Relaxed structures: I41/a SrMoO4(001) on I-4 Cu2ZnSnS4(001)

2 cells of SrMoO4(001) on 2 of Cu2ZnSnS4(001), with [1-10] along [110]; the film is strained by +0.1% and +0.1% in the plane and −0.2% along its normal. The learned potential PET-MAD placed the film on the substrate, for up to three pairs of terminations. DFT then relaxed up to 6 Å on each side of the interface, with the rest of the substrate held and the rest of the film rigid, and the same atoms of each slab alone.

The interface (20 Cu, 14 Mo, 56 O, 40 S, 10 Sn, 14 Sr and 10 Zn atoms), relaxed in r2SCAN+rVV10:
164
Lattice="5.3958 5.3958 0 -5.3958 5.3958 0 0 0 60.48" pbc="T T F"
Cu 2.668 2.717 6.829
Zn 0.033 10.752 7.002
S -1.291 3.991 7.389
S 1.276 6.786 7.385
S 1.306 1.464 7.785
S -1.312 9.31 7.78
Cu -0.228 2.874 9.002
Sn -2.445 5.202 8.976
Sn 2.458 5.595 8.967
Cu 0.237 7.917 8.999
S -1.304 1.371 10.373
S 1.247 4.002 10.37
S -1.238 6.794 10.376
S 1.303 9.428 10.369
Zn -2.701 2.701 11.679
Zn 2.698 2.699 11.65
Cu 0.001 5.392 11.693
Cu 5.391 5.397 11.662
S -1.393 4.125 12.97
S 4.003 4.125 12.97
S -4.003 6.666 12.97
S 1.393 6.666 12.97
Sn 0 2.698 14.362
Cu -2.698 5.396 14.362
Cu 2.698 5.396 14.362
Sn 0 8.094 14.362
S -3.968 4.091 15.754
S 1.427 4.091 15.754
S -1.427 6.701 15.754
S 3.968 6.701 15.754
Zn 0 0 17.054
Cu -2.698 2.698 17.054
Cu 2.698 2.698 17.054
Zn 0 5.396 17.054
S 1.305 1.427 18.354
S -1.305 3.968 18.354
S 1.305 6.823 18.354
S -1.305 9.364 18.354
Cu 0 2.698 19.746
Sn -2.698 5.396 19.746
Sn 2.698 5.396 19.746
Cu 0 8.094 19.746
S -1.27 1.393 21.139
S 1.27 4.003 21.139
S -1.27 6.789 21.139
S 1.27 9.399 21.139
Cu 0 0 22.439
Zn -2.698 2.698 22.439
Zn 2.698 2.698 22.439
Cu 0 5.396 22.439
S -1.393 4.125 23.738
S 4.003 4.125 23.738
S -4.003 6.666 23.738
S 1.393 6.666 23.738
Sn 0 2.698 25.131
Cu -2.698 5.396 25.131
Cu 2.698 5.396 25.131
Sn 0 8.094 25.131
S -3.968 4.091 26.523
S 1.427 4.091 26.523
S -1.427 6.701 26.523
S 3.968 6.701 26.523
Zn 0 0 27.82
Cu -2.698 2.698 27.831
Cu 2.698 2.698 27.811
Zn 0 5.396 27.837
S 1.242 1.499 29.103
S -1.242 9.291 29.103
S -1.316 3.966 29.151
S 1.316 6.824 29.151
Sn 2.734 5.316 30.455
Sn -2.734 5.474 30.455
Cu 0.004 2.77 30.624
Cu -0.005 8.02 30.624
S -4.178 4.184 31.904
S 4.178 6.606 31.904
S 1.508 3.911 31.993
S -1.509 6.88 31.993
Cu 0 5.396 32.081
Zn 2.697 8.092 32.654
O -1.409 3.518 34.039
O 1.408 7.27 34.039
O 1.001 1.899 34.08
O -1.002 8.889 34.081
Sr 2.728 5.233 34.837
Sr -2.73 5.555 34.837
Mo -0.153 2.728 35.065
Mo 0.152 8.059 35.065
O 0.775 4.003 35.904
O -0.777 6.784 35.903
O -0.919 1.406 35.99
O 0.917 9.381 35.991
O 3.481 3.948 36.904
O -1.873 3.95 36.862
O -3.483 6.84 36.904
O 1.872 6.838 36.862
Mo 2.697 8.092 37.826
Sr -0.001 5.393 37.888
Mo -2.699 8.092 37.889
Sr -0.001 10.789 37.9
O -1.459 1.926 38.834
O 1.459 8.862 38.836
O 1.431 3.466 38.863
O -1.431 7.322 38.861
O -1.446 4.609 39.859
O 3.949 4.609 39.859
O -3.948 6.179 39.856
O 1.448 6.179 39.856
Sr -0.002 2.694 40.843
Mo -2.7 5.392 40.844
Mo 2.696 5.392 40.844
Sr -0.002 8.09 40.843
O -3.488 4.142 41.829
O 1.908 4.142 41.829
O -1.914 6.644 41.828
O 3.482 6.644 41.828
O 0.783 1.248 42.823
O -0.79 4.143 42.824
O 0.784 6.644 42.823
O -0.79 9.539 42.824
Sr 2.696 2.696 43.81
Mo -0.001 5.393 43.809
Sr 2.696 8.091 43.81
Mo -0.001 10.789 43.809
O -4.145 4.609 44.795
O 1.251 4.609 44.795
O -1.249 6.18 44.798
O 4.147 6.18 44.798
O 1.252 1.911 45.792
O -1.25 3.481 45.789
O 1.251 7.307 45.792
O -1.25 8.877 45.789
Mo -0.002 2.694 46.777
Sr -2.7 5.392 46.775
Sr 2.696 5.392 46.775
Mo -0.002 8.09 46.777
O -0.79 1.444 47.762
O 0.784 3.947 47.761
O -0.79 6.84 47.762
O 0.784 9.342 47.761
O -1.933 3.957 48.769
O 3.463 3.957 48.769
O -3.47 6.827 48.771
O 1.926 6.827 48.771
Mo -2.7 8.09 49.749
Mo 2.696 8.09 49.749
Sr -0.002 5.392 49.751
Sr -0.002 10.788 49.751
O -1.434 1.903 50.715
O 1.43 3.485 50.714
O -1.434 7.298 50.715
O 1.43 8.881 50.714
O -1.409 4.547 51.734
O 3.987 4.546 51.734
O -3.995 6.237 51.74
O 1.401 6.237 51.74
Sr -0.004 2.692 52.669
Mo -2.702 5.389 52.657
Mo 2.694 5.389 52.657
Sr -0.004 8.088 52.669
O -3.532 4.2 53.641
O 1.863 4.2 53.641
O -1.866 6.57 53.644
O 3.53 6.57 53.644

The strained slab of I41/a SrMoO4(001) alone (14 Mo, 56 O and 14 Sr atoms), relaxed in r2SCAN+rVV10:
84
Lattice="5.3958 5.3958 0 -5.3958 5.3958 0 0 0 33.6" pbc="T T F"
O 1.179 1.861 6.966
O -1.19 3.529 6.968
O 1.179 7.257 6.966
O -1.19 8.924 6.968
Sr -2.702 5.394 7.937
Sr 2.693 5.394 7.937
Mo -0.005 2.695 7.953
Mo -0.005 8.091 7.953
O -0.85 1.403 8.874
O 0.845 3.988 8.87
O -0.85 6.799 8.874
O 0.845 9.384 8.87
O -1.907 3.963 9.894
O 3.489 3.963 9.894
O -3.491 6.824 9.892
O 1.905 6.824 9.892
Sr -0.001 5.391 10.857
Mo -2.698 8.09 10.856
Mo 2.698 8.09 10.856
Sr -0.001 10.787 10.857
O -1.435 1.928 11.836
O 1.435 3.458 11.838
O -1.435 7.324 11.836
O 1.435 8.854 11.838
O -1.447 4.606 12.849
O 3.949 4.606 12.849
O -3.949 6.175 12.846
O 1.447 6.175 12.846
Sr -0.003 2.691 13.832
Mo -2.7 5.389 13.834
Mo 2.695 5.389 13.834
Sr -0.002 8.086 13.832
O -3.489 4.138 14.819
O 1.907 4.138 14.819
O -1.915 6.641 14.818
O 3.481 6.641 14.818
O 0.783 1.244 15.812
O -0.791 4.139 15.814
O 0.783 6.64 15.812
O -0.791 9.535 15.814
Mo -0.002 5.389 16.799
Sr -2.7 8.088 16.8
Sr 2.695 8.088 16.8
Mo -0.002 10.785 16.799
O -4.146 4.605 17.784
O 1.25 4.605 17.784
O -1.25 6.177 17.787
O 4.146 6.177 17.787
O 1.251 1.908 18.781
O -1.251 3.477 18.778
O 1.251 7.304 18.781
O -1.251 8.873 18.778
Mo -0.003 2.691 19.766
Sr -2.7 5.388 19.765
Sr 2.695 5.388 19.765
Mo -0.003 8.087 19.766
O -0.791 1.44 20.751
O 0.783 3.943 20.75
O -0.791 6.836 20.751
O 0.783 9.339 20.75
O -1.934 3.954 21.759
O 3.462 3.954 21.759
O -3.47 6.824 21.76
O 1.925 6.824 21.76
Sr -0.003 5.389 22.741
Mo -2.701 8.087 22.738
Mo 2.695 8.087 22.738
Sr -0.003 10.785 22.741
O -1.435 1.899 23.704
O 1.429 3.482 23.704
O -1.435 7.295 23.704
O 1.429 8.878 23.704
O -1.41 4.543 24.723
O 3.986 4.543 24.723
O -3.996 6.233 24.73
O 1.4 6.233 24.73
Mo -2.702 5.385 25.646
Mo 2.693 5.385 25.646
Sr -0.005 2.689 25.659
Sr -0.005 8.085 25.659
O -3.533 4.197 26.631
O 1.863 4.197 26.631
O -1.867 6.567 26.634
O 3.529 6.567 26.634

The interface (20 Cu, 14 Mo, 56 O, 40 S, 10 Sn, 14 Sr and 10 Zn atoms), relaxed in r2SCAN+rVV10:
164
Lattice="5.3958 5.3958 0 -5.3958 5.3958 0 0 0 60.48" pbc="T T F"
Sn -2.011 4.812 6.513
Cu -0.123 2.827 7.432
S 1.45 4.235 7.631
S 3.944 6.588 7.632
S -4.053 4.078 7.732
S -1.204 6.821 7.714
Zn 2.673 2.724 8.803
Cu 0.039 0.102 8.903
Zn 2.616 7.963 8.887
Cu -0.026 5.345 8.965
S 4.023 4.155 10.248
S -1.45 4.073 10.318
S 1.371 6.588 10.337
S -3.949 6.685 10.303
Sn 0.007 2.693 11.645
Sn -0.009 8.102 11.628
Cu -2.689 5.389 11.687
Cu 2.738 5.356 11.68
S -3.968 4.091 13.079
S 1.427 4.091 13.079
S -1.427 6.701 13.079
S 3.968 6.701 13.079
Zn 0 0 14.378
Cu -2.698 2.698 14.378
Cu 2.698 2.698 14.378
Zn 0 5.396 14.378
S 1.305 1.427 15.678
S -1.305 3.968 15.678
S 1.305 6.823 15.678
S -1.305 9.364 15.678
Cu 0 2.698 17.071
Sn -2.698 5.396 17.071
Sn 2.698 5.396 17.071
Cu 0 8.094 17.071
S -1.27 1.393 18.463
S 1.27 4.003 18.463
S -1.27 6.789 18.463
S 1.27 9.399 18.463
Cu 0 0 19.763
Zn -2.698 2.698 19.763
Zn 2.698 2.698 19.763
Cu 0 5.396 19.763
S -1.393 4.125 21.063
S 4.003 4.125 21.063
S -4.003 6.666 21.063
S 1.393 6.666 21.063
Sn 0 2.698 22.455
Cu -2.698 5.396 22.455
Cu 2.698 5.396 22.455
Sn 0 8.094 22.455
S -3.968 4.091 23.848
S 1.427 4.091 23.848
S -1.427 6.701 23.848
S 3.968 6.701 23.848
Zn 0 0 25.147
Cu -2.698 2.698 25.147
Cu 2.698 2.698 25.147
Zn 0 5.396 25.147
S 1.305 1.427 26.447
S -1.305 3.968 26.447
S 1.305 6.823 26.447
S -1.305 9.364 26.447
Sn -2.694 5.405 27.807
Cu 0.018 8.116 27.772
Cu 0.005 2.694 27.939
Sn 2.715 5.394 27.865
S -1.244 6.8 29.107
S 1.182 9.497 29.135
S -1.308 1.357 29.371
S 1.356 4.016 29.354
Zn 2.486 8.125 30.449
Cu 0.173 5.618 30.489
Zn -2.481 8.096 30.574
Cu -0.001 10.704 30.728
S -1.42 4.229 31.479
S -3.941 6.794 31.919
S 0.814 7.274 31.89
S -0.707 8.829 31.936
Sn -0.543 2.473 32.924
Cu -2.985 4.987 32.857
O 0.766 4.048 34.198
O -4.166 4.181 34.285
O 3.954 5.412 34.336
O -1.548 5.738 34.384
Sr -2.853 7.735 35.117
Sr 2.45 7.502 35.204
Mo -0.317 4.916 35.327
Mo -0.103 10.225 35.284
O 0.594 0.861 36.121
O 0.634 6.14 36.211
O -0.868 8.884 36.205
O -1.091 3.619 36.272
O 1.755 3.623 37.163
O 3.3 6.133 37.204
O -2.1 6.164 37.174
O 1.716 9.04 37.173
Mo -2.863 4.886 38.147
Sr -0.166 2.174 38.157
Mo 2.521 4.87 38.173
Sr -0.171 7.568 38.19
O -1.607 4.114 39.136
O 3.787 4.101 39.148
O -4.127 5.649 39.133
O 1.254 5.634 39.152
O 1.277 2.962 40.145
O -1.617 6.788 40.148
O 3.778 6.788 40.148
O 1.277 8.358 40.145
Sr -0.173 4.873 41.131
Mo -2.871 7.571 41.132
Mo 2.525 7.571 41.132
Sr -0.173 10.269 41.131
O -2.085 3.428 42.116
O 3.311 3.428 42.116
O -3.659 6.321 42.118
O 1.737 6.321 42.118
O 0.613 3.427 43.111
O -0.961 6.322 43.112
O 4.435 6.322 43.112
O 0.613 8.822 43.111
Mo -0.172 2.176 44.097
Sr -2.87 4.875 44.099
Sr 2.525 4.875 44.099
Mo -0.172 7.572 44.097
O 1.08 1.392 45.083
O -1.42 2.963 45.086
O 1.08 6.788 45.083
O -1.42 8.359 45.086
O 1.081 4.09 46.08
O -1.421 5.66 46.077
O 3.975 5.66 46.077
O 1.081 9.486 46.08
Mo -0.173 4.873 47.065
Sr -2.871 7.571 47.063
Sr 2.525 7.571 47.063
Mo -0.173 10.269 47.065
O 0.613 0.73 48.049
O 0.613 6.125 48.049
O -0.961 3.623 48.05
O -0.961 9.019 48.05
O 1.755 3.61 49.059
O -2.104 6.136 49.058
O 3.292 6.136 49.058
O 1.755 9.006 49.059
Sr -0.173 2.175 50.04
Mo -2.871 4.873 50.037
Mo 2.525 4.873 50.037
Sr -0.173 7.571 50.04
O -1.605 4.082 51.003
O 3.79 4.082 51.003
O -4.137 5.664 51.003
O 1.259 5.664 51.003
O 1.23 3.02 52.028
O -1.58 6.726 52.022
O 3.816 6.726 52.022
O 1.23 8.415 52.028
Mo -2.873 7.568 52.945
Mo 2.523 7.568 52.945
Sr -0.175 4.871 52.958
Sr -0.175 10.267 52.958
O -2.037 3.353 53.932
O -3.703 6.379 53.929
O 1.693 6.379 53.929
O -2.037 8.749 53.932
